Relaxed crystal structures

Rb2NaYF6 (Fm-3m), relaxed in PBE:
{"group": "Fm-3m", "cell": {"a": 9.009}, "sites": [["Rb", "8c", 0.25, 0.25, 0.25], ["Na", "4a", 0, 0, 0], ["Y", "4b", 0.5, 0.5, 0.5], ["F", "24e", 0.2583, 0, 0]]}

NaSbF6 (R-3), relaxed in PBE:
{"group": "R-3", "cell": {"a": 5.854, "c": 14.761}, "sites": [["Sb", "3a", 0, 0, 0], ["Na", "3b", 0, 0, 0.5], ["F", "18f", 0.219, 0.2984, 0.0751]]}

NaBF4 (Cc), relaxed in PBE:
{"group": "Cc", "cell": {"a": 5.755, "b": 9.836, "c": 9.474, "beta": 90.31}, "sites": [["Na", "4a", 0, 0.3318, 0], ["B", "4a", -0.0014, 0.3346, 0.3753], ["F", "4a", 0.9357, 0.3374, 0.2309], ["F", "4a", 0.0875, 0.4629, 0.4158], ["F", "4a", 0.1706, 0.2342, 0.3975], ["F", "4a", 0.8007, 0.3042, 0.4572]]}

NaB2F7 (C2), relaxed in PBE:
{"group": "C2", "cell": {"a": 7.705, "b": 8.995, "c": 5.289, "beta": 112.69}, "sites": [["Na", "2b", 0, 0.737, 0.5], ["B", "4c", 0.1964, 0.937, 0.0933], ["F", "2a", 0, 0.0191, 0], ["F", "4c", 0.3236, 0.0454, 0.2292], ["F", "4c", 0.1858, 0.8218, 0.2595], ["F", "4c", 0.2098, 0.8902, 0.8538]]}

Na2B2F7(BF4) (C2), relaxed in PBE:
{"group": "C2", "cell": {"a": 7.408, "b": 9.044, "c": 10.868, "beta": 121.69}, "sites": [["Na", "4c", 0.0687, 0, 0.2654], ["B", "4c", 0.22, 0.1972, 0.0546], ["B", "2b", 0, 0.2495, 0.5], ["F", "2a", 0, 0.2767, 0], ["F", "4c", 0.365, 0.3093, 0.1197], ["F", "4c", 0.2357, 0.0899, 0.1504], ["F", "4c", 0.2058, 0.1414, 0.9324], ["F", "4c", 0.0437, 0.1586, 0.4127], ["F", "4c", 0.8221, 0.3396, 0.4116]]}

NaWF7 (R3m), relaxed in PBE:
{"group": "R3m", "cell": {"a": 6.184, "c": 13.278}, "sites": [["Na", "3a", 0, 0, 0], ["W", "3a", 0, 0, 0.4928], ["F", "3a", 0, 0, 0.351], ["F", "9b", 0.1358, 0.8642, 0.5876], ["F", "9b", 0.1612, 0.8388, 0.1242]]}

NaAlF4 (Cmcm), relaxed in PBE:
{"group": "Cmcm", "cell": {"a": 3.675, "b": 15.23, "c": 5.345}, "sites": [["Na", "4c", 0, 0.3046, 0.25], ["Al", "4c", 0, 0.0843, 0.25], ["F", "4a", 0, 0, 0], ["F", "4c", 0, 0.5802, 0.25], ["F", "8f", 0, 0.1687, 0.0148]]}
